Relaxed point defects in Cu2CdGeSeS3 (Cm)

Each is one defect in a periodic cell, named by the atoms that it adds and removes. Nearby atoms may have rearranged, and its site needn't be the most stable one. Unless it was free, the lattice is the bulk crystal's, which may come from another functional.

Ge in place of one Cu atom (Cd6Cu11Ge7S18Se6, charge +3), loosely relaxed in r2SCAN:
48
Lattice="3.8936 -7.8618 -5.3063 3.9785 -7.8618 5.3197 -7.8722 -7.8618 -0.0134" pbc="T T T"
S 1.894 -9.648 -4.163
S -2.014 -13.613 -4.142
Cd 1.951 -11.816 -2.784
Cd -1.943 -15.864 -2.714
Ge -2.058 -11.714 -2.702
Ge 1.926 -7.949 -2.702
Se -0.161 -19.586 -1.299
S 0.139 -15.735 -1.317
S -3.821 -11.807 -1.336
Se -0.2 -11.797 -1.261
S 4.054 -11.769 -1.336
Se -4.11 -7.887 -1.276
S 0.147 -7.854 -1.343
Se -0.177 -3.927 -1.269
Se 3.726 -15.724 -1.243
Se 3.769 -7.846 -1.248
Ge 0.008 -21.654 -0.07
Cu 3.943 -17.811 0
Cu 0.043 -13.867 -0.001
Cu -3.922 -13.645 -0.005
Cu 3.958 -13.622 -0.044
Cu -3.929 -9.96 -0.012
Cu 3.928 -9.935 -0.002
Cu 0.022 -9.715 0.002
Cu -0.02 -6.018 0.001
Cu -3.938 -5.834 -0.035
Cu -0.028 -1.877 0.01
Cu 0.013 -17.546 0.068
S -2.017 -17.455 1.139
S -1.971 -13.909 1.128
S 5.899 -13.912 1.133
S 1.993 -13.567 1.149
S -5.917 -10.064 1.114
S 1.964 -10.032 1.149
S -1.992 -9.626 1.128
S -2.005 -6.091 1.148
S 1.952 -5.754 1.131
S 1.97 -17.882 1.151
Ge -1.904 -15.67 2.508
Cd 2.039 -15.712 2.525
Cd -1.77 -11.759 2.461
Cd 1.907 -7.902 2.496
Ge 1.839 -3.987 2.497
Cd -1.924 -19.545 2.576
Ge 1.948 -11.801 2.567
Ge -2.001 -7.864 2.555
S -3.783 -15.742 3.992
S 0.204 -11.806 4.005

Ge in place of one Cu atom (Cd6Cu11Ge7S18Se6, charge +1), loosely relaxed in r2SCAN:
48
Lattice="3.8936 -7.8618 -5.3063 3.9785 -7.8618 5.3197 -7.8722 -7.8618 -0.0134" pbc="T T T"
S 1.923 -9.571 -4.172
S -1.753 -13.51 -4.074
Cd 1.959 -11.767 -2.829
Cd -1.929 -15.725 -2.744
Ge -1.956 -11.715 -2.716
Ge 1.81 -7.853 -2.702
S -3.766 -11.777 -1.367
S 4.048 -11.778 -1.354
Se -0.166 -19.703 -1.262
S 0.153 -15.748 -1.315
Se 3.76 -15.72 -1.289
Se -4.152 -7.861 -1.278
S 0.095 -7.909 -1.26
Se 3.734 -7.823 -1.304
Se -0.133 -11.747 -1.229
Se -0.222 -3.926 -1.223
Cu -3.915 -13.631 -0.057
Cu 3.762 -13.636 -0.096
Cu -3.784 -5.769 -0.088
Cu 3.972 -17.788 0.003
Cu 0.068 -17.607 0.001
Cu -0.031 -13.87 -0.037
Cu -3.925 -9.944 -0.016
Cu 3.98 -9.917 -0.034
Cu 0.044 -6.023 -0.004
Cu 0.04 -1.852 0.032
Ge -0.054 -21.922 0.137
Cu -0.01 -9.73 0.097
S -1.936 -17.532 1.077
S -1.996 -13.949 1.109
S 1.999 -10.052 1.111
S 1.988 -5.692 1.117
S 2.001 -17.844 1.158
S 1.864 -13.578 1.173
S -5.886 -10.012 1.17
S -2.013 -9.655 1.182
S -1.92 -6.092 1.153
S 5.514 -13.86 1.332
Cd 1.924 -7.881 2.406
Ge -1.939 -15.752 2.451
Cd -1.863 -11.831 2.509
Ge 1.907 -3.957 2.549
Cd -1.94 -19.547 2.631
Cd 2.017 -15.701 2.57
Ge 1.946 -11.788 2.553
Ge -1.999 -7.865 2.557
S -3.779 -15.932 3.736
S 0.19 -11.762 3.969

Ge in place of one Cu atom (Cd6Cu11Ge7S18Se6, charge +2, atomic moments summing to 0.8 μB), loosely relaxed in r2SCAN:
48
Lattice="3.8936 -7.8618 -5.3063 3.9785 -7.8618 5.3197 -7.8722 -7.8618 -0.0134" pbc="T T T"
S 1.898 -9.631 -4.16
S -1.857 -13.568 -4.059
Cd 1.962 -11.799 -2.787
Cd -1.944 -15.815 -2.715
Ge -2.011 -11.716 -2.695
Ge 1.881 -7.912 -2.708
Se -0.159 -19.554 -1.344
S 0.151 -15.719 -1.319
Se 3.74 -15.732 -1.265
S -3.793 -11.8 -1.334
S 4.061 -11.783 -1.335
Se -4.129 -7.873 -1.275
S 0.122 -7.875 -1.323
Se 3.748 -7.844 -1.261
Se -0.19 -3.947 -1.253
Se -0.165 -11.769 -1.234
Cu -3.879 -5.799 -0.051
Ge 0.002 -21.708 -0.021
Cu 3.949 -17.805 0.005
Cu 0.026 -17.546 0.034
Cu 0.017 -13.863 -0.005
Cu -3.92 -13.646 -0.01
Cu 3.868 -13.645 -0.047
Cu -3.934 -9.949 -0.011
Cu 3.95 -9.936 -0.009
Cu 0.025 -9.707 0.031
Cu 0.006 -6.033 0
Cu -0.025 -1.886 0.006
S 1.973 -17.876 1.15
S -1.98 -17.502 1.119
S -1.98 -13.945 1.125
S -5.928 -10.029 1.117
S 1.98 -10.043 1.139
S -1.993 -9.623 1.132
S -1.966 -6.084 1.15
S 1.96 -5.717 1.127
S 5.723 -13.914 1.225
S 1.935 -13.575 1.172
Ge -1.932 -15.724 2.496
Cd 2.023 -15.721 2.541
Cd -1.805 -11.785 2.452
Cd 1.921 -7.886 2.458
Ge 1.871 -3.951 2.51
Cd -1.922 -19.57 2.6
Ge 1.948 -11.796 2.569
Ge -1.999 -7.86 2.55
S -3.785 -15.858 3.864
S 0.19 -11.785 3.983

Ge in place of one Cd atom (Cd5Cu12Ge7S18Se6, charge +2), loosely relaxed in r2SCAN:
48
Lattice="3.8936 -7.8618 -5.3063 3.9785 -7.8618 5.3197 -7.8722 -7.8618 -0.0134" pbc="T T T"
S 1.908 -9.652 -4.197
S -2.026 -13.744 -4.075
Ge -1.943 -15.73 -2.751
Cd 1.986 -11.805 -2.801
Ge 1.915 -7.866 -2.833
Ge -2.052 -11.792 -2.685
S 0.005 -15.726 -1.385
Se -0.138 -19.651 -1.252
Se 3.67 -15.72 -1.255
S -3.834 -11.79 -1.315
Se -0.165 -11.79 -1.268
S 4.064 -11.795 -1.326
Se -4.103 -7.87 -1.316
S 0.218 -7.871 -1.339
Se 3.909 -7.852 -1.35
Se -0.178 -3.936 -1.265
Cu 0.063 -21.748 0.005
Cu 3.917 -17.813 -0.005
Cu -0.013 -17.563 -0.013
Cu 0.015 -13.893 -0.018
Cu -3.924 -13.667 -0.012
Cu 3.953 -13.65 0.002
Cu -3.995 -9.914 0.009
Cu 3.935 -9.93 -0.005
Cu 0.01 -9.722 -0.003
Cu 0.018 -6.024 -0.009
Cu -3.985 -5.823 -0.004
Cu 0.04 -1.858 0
S 1.938 -17.939 1.146
S -1.994 -17.503 1.149
S -1.978 -13.959 1.145
S 5.918 -13.938 1.129
S 1.961 -13.576 1.149
S 1.956 -10.001 1.15
S -2.001 -9.654 1.115
S -1.995 -6.089 1.108
S 1.957 -5.654 1.14
S -5.926 -9.847 1.224
Cd -1.928 -19.656 2.521
Cd 2.069 -15.742 2.53
Cd -1.886 -11.805 2.509
Ge -2.012 -7.869 2.486
Ge -1.999 -15.731 2.551
Ge 1.937 -11.789 2.565
Cd 1.979 -7.845 2.552
Ge 1.96 -3.938 2.628
S -3.77 -15.726 3.948
S 0.171 -11.808 3.987

Ge in place of one Cd atom (Cd5Cu12Ge7S18Se6, charge +1, atomic moments summing to 0.8 μB), relaxed in r2SCAN:
48
Lattice="3.8936 -7.8618 -5.3063 3.9785 -7.8618 5.3197 -7.8722 -7.8618 -0.0134" pbc="T T T"
S 1.912 -9.651 -4.177
S -2.028 -13.539 -4.14
Ge -1.93 -15.728 -2.885
Cd 1.975 -11.805 -2.783
Ge 1.922 -7.87 -2.795
Ge -2.048 -11.734 -2.733
S 0.041 -15.731 -1.363
Se -0.171 -19.656 -1.27
Se 3.7 -15.719 -1.262
S -3.815 -11.792 -1.336
Se -0.187 -11.78 -1.269
S 4.067 -11.809 -1.328
Se -4.117 -7.858 -1.269
S 0.191 -7.872 -1.342
Se 3.885 -7.865 -1.34
Se -0.193 -3.938 -1.267
Cu 0.045 -21.731 0.004
Cu 3.928 -17.803 0.004
Cu -0.024 -17.568 -0.012
Cu -0.006 -13.893 -0.015
Cu -3.905 -13.674 -0.029
Cu 3.951 -13.655 0.007
Cu -3.974 -9.942 0.003
Cu 3.963 -9.934 -0.007
Cu 0.009 -9.718 0.003
Cu 0.013 -6.025 -0.007
Cu -3.956 -5.782 -0.004
Cu 0.036 -1.87 0.012
S 1.937 -17.847 1.148
S 5.91 -13.947 1.146
S 1.947 -13.568 1.145
S 1.968 -10.013 1.142
S -2 -9.644 1.131
S -1.989 -6.091 1.128
S 1.967 -5.744 1.139
S -1.987 -17.505 1.172
S -1.979 -13.958 1.164
S -5.924 -10.045 1.178
Cd -1.928 -19.667 2.537
Cd -1.907 -11.796 2.523
Ge -2.023 -7.866 2.525
Ge -1.994 -15.73 2.574
Cd 2.04 -15.7 2.555
Ge 1.935 -11.792 2.555
Cd 2.005 -7.89 2.565
Ge 1.946 -4.001 2.588
S -3.758 -15.73 3.98
S 0.175 -11.786 3.975

Cd in place of one Cu atom (Cd13Cu23Ge12S36Se12, charge +1), relaxed in r2SCAN:
96
Lattice="-11.8507 0 -5.3331 -0.0849 7.8618 -10.626 -0.0849 -7.8618 -10.626" pbc="T T T"
Cd -9.987 -0.09 -23.979
S -7.886 -0.001 -22.58
Se -4.293 -0.011 -22.529
Cu -11.965 -2.078 -21.282
Cu -8.009 -1.865 -21.27
Cu -8.051 1.847 -21.264
S -6.07 -2.163 -20.107
S -10.008 -1.749 -20.149
S -10.029 1.773 -20.124
S -6.11 2.157 -20.108
Cd -9.869 -3.92 -18.841
Ge -10.038 0.006 -18.71
Cd -6.053 -0.005 -18.739
Ge -2.204 -0.047 -18.653
Cd -9.971 3.923 -18.744
S -7.857 -3.925 -17.3
S -11.814 0.025 -17.317
S -3.965 -0.015 -17.267
S -7.884 3.932 -17.293
Se -4.242 -3.936 -17.215
Se -8.198 0.002 -17.214
Se -0.333 0.013 -17.202
Se -4.295 3.921 -17.184
Cd -11.931 -5.973 -16.028
Cu -7.907 -5.786 -15.999
Cu -7.978 -2.078 -15.962
Cu -4.083 -1.865 -15.952
Cu -11.914 1.844 -15.954
Cu -7.99 2.083 -15.959
Cu -7.999 5.771 -15.953
Cu -11.903 -1.768 -15.932
Cu -4.072 1.833 -15.942
Cu -0.13 2.081 -15.932
S -5.994 -6.091 -14.806
S -9.959 -2.161 -14.812
S -2.118 -2.153 -14.827
S -6.045 -1.78 -14.787
S -6.049 1.765 -14.797
S -2.118 2.149 -14.8
S -9.969 2.156 -14.808
S -9.984 5.691 -14.805
S -6.052 6.091 -14.797
S -9.796 -5.728 -14.685
Ge -9.969 -3.884 -13.352
Cd -5.99 -3.937 -13.434
Ge -2.173 -3.921 -13.435
Cd -9.917 0.009 -13.428
Ge -6.061 -0.002 -13.383
Cd -2.064 -0.003 -13.425
Ge -9.996 3.915 -13.389
Cd -5.988 3.924 -13.431
Ge -2.139 3.917 -13.388
S -11.755 -3.944 -11.982
S -3.887 -3.923 -11.972
Se -0.238 -3.732 -12.041
S -7.826 0.003 -11.979
S -11.765 3.935 -11.987
S -3.897 3.923 -11.975
Se -8.12 -3.924 -11.888
Se -4.207 -0.003 -11.901
Se -8.14 3.931 -11.913
Se -0.282 3.899 -11.908
Cu -4.084 -5.779 -10.677
Cu -11.869 -2.093 -10.652
Cu -7.912 -1.845 -10.652
Cu -7.924 1.854 -10.651
Cu -11.859 2.067 -10.682
Cu -3.994 -2.077 -10.634
Cu -3.997 2.072 -10.643
Cu -4.012 5.763 -10.639
Cu -0.099 5.931 -10.612
S -5.977 -2.155 -9.485
S -9.901 -1.793 -9.525
S -2.047 -1.765 -9.476
S -9.922 1.758 -9.518
S -2.051 1.769 -9.486
S -5.982 2.154 -9.491
S -2.069 6.088 -9.483
S -2.23 -6.06 -9.361
Ge -6.035 -3.927 -8.075
Ge -9.904 -0.029 -8.137
Cd -5.941 0.004 -8.118
Ge -2.08 0.01 -8.065
Ge -5.997 3.923 -8.08
Cd -2.004 3.914 -8.106
Cd -2.045 -3.846 -8.019
S -11.751 -0.192 -6.815
S -3.85 -0.008 -6.666
Se -8.105 -0.008 -6.595
Se -0.224 -0.016 -6.587
Cu -3.994 -1.851 -5.328
Cu -3.936 1.84 -5.345
S -2.024 -2.194 -4.208
S -1.987 2.159 -4.192
Cd -2.056 -0.03 -2.889
Ge -5.975 -0.001 -2.767

One Cu vacancy (Cd12Cu23Ge12S36Se12, charge -1), relaxed in r2SCAN:
95
Lattice="-11.8507 0 -5.3331 -0.0849 7.8618 -10.626 -0.0849 -7.8618 -10.626" pbc="T T T"
Cd -10.047 0.088 -24.118
S -7.946 -0.005 -22.624
Se -4.297 0.012 -22.53
Cu -11.961 -2.081 -21.272
Cu -8.051 -1.847 -21.273
Cu -8.04 1.834 -21.269
Cu -11.969 2.074 -21.302
S -6.087 -2.149 -20.124
S -10.019 -1.804 -20.092
S -10.029 1.757 -20.119
S -6.089 2.162 -20.109
Cd -10.052 -3.965 -18.674
Ge -10.048 -0.017 -18.707
Cd -6.028 0.004 -18.735
Ge -2.189 0.026 -18.711
Cd -9.973 3.919 -18.744
S -7.886 -3.932 -17.296
S -11.808 -0.022 -17.291
S -3.946 -0.007 -17.274
S -7.871 3.937 -17.288
Se -4.266 -3.933 -17.216
Se -8.19 0 -17.224
Se -0.327 -0.011 -17.221
Se -4.226 3.939 -17.228
Cu -7.989 -2.09 -15.953
Cu -11.913 -1.937 -16.03
Cu -11.923 1.835 -15.962
Cu -4.044 1.859 -15.954
Cu -7.986 2.081 -15.956
Cu -7.99 5.794 -15.956
Cu -11.916 6.051 -16.006
Cu -8.025 -5.772 -15.923
Cu -4.047 -1.86 -15.945
S -6.045 -6.103 -14.809
S -10.014 -5.639 -14.836
S -2.099 -2.152 -14.785
S -9.973 -2.147 -14.795
S -6.036 -1.777 -14.797
S -6.033 1.774 -14.797
S -9.973 2.166 -14.801
S -2.094 2.166 -14.79
S -9.979 5.724 -14.806
S -6.032 6.085 -14.798
Ge -9.977 -3.947 -13.404
Cd -5.992 -3.948 -13.422
Cd -9.933 0.001 -13.429
Ge -6.061 -0.004 -13.385
Cd -2.051 0.005 -13.419
Cd -5.998 3.935 -13.417
Ge -2.124 3.944 -13.382
Ge -10.006 3.953 -13.399
Ge -2.096 -3.916 -13.349
S -11.759 -3.923 -11.996
S -3.903 -3.933 -11.978
S -7.827 -0.002 -11.977
S -11.768 3.929 -11.983
S -3.895 3.939 -11.972
Se -8.137 -3.929 -11.895
Se -4.21 -0.001 -11.895
Se -8.158 3.927 -11.903
Se -0.278 3.93 -11.888
Se -0.326 -4.061 -11.822
Cu -3.995 -5.776 -10.604
Cu -11.874 -2.087 -10.643
Cu -3.989 -2.091 -10.629
Cu -7.929 -1.853 -10.64
Cu -7.953 1.839 -10.635
Cu -11.88 2.086 -10.633
Cu -4.011 2.087 -10.636
Cu -4.001 5.794 -10.634
S -2.038 -6.139 -9.517
S -5.981 -2.157 -9.479
S -9.914 -1.789 -9.491
S -2.037 -1.792 -9.478
S -9.927 1.759 -9.481
S -2.06 1.764 -9.474
S -5.996 2.165 -9.485
S -2.049 6.084 -9.472
Cd -1.985 -4.013 -8.162
Ge -6.011 -3.931 -8.066
Ge -9.991 -0.022 -8.065
Cd -5.952 0.002 -8.099
Ge -2.08 -0.023 -8.07
Ge -6.04 3.943 -8.076
Cd -2.019 3.934 -8.105
S -3.846 0.003 -6.657
Se -8.111 0.008 -6.6
Se -0.237 0.007 -6.57
S -11.687 0.062 -6.649
Cu -3.954 -1.848 -5.319
Cu -3.958 1.85 -5.314
S -2.02 2.173 -4.152
S -2.01 -2.136 -4.15
Ge -5.984 -0.004 -2.755
Cd -1.909 0.03 -2.737
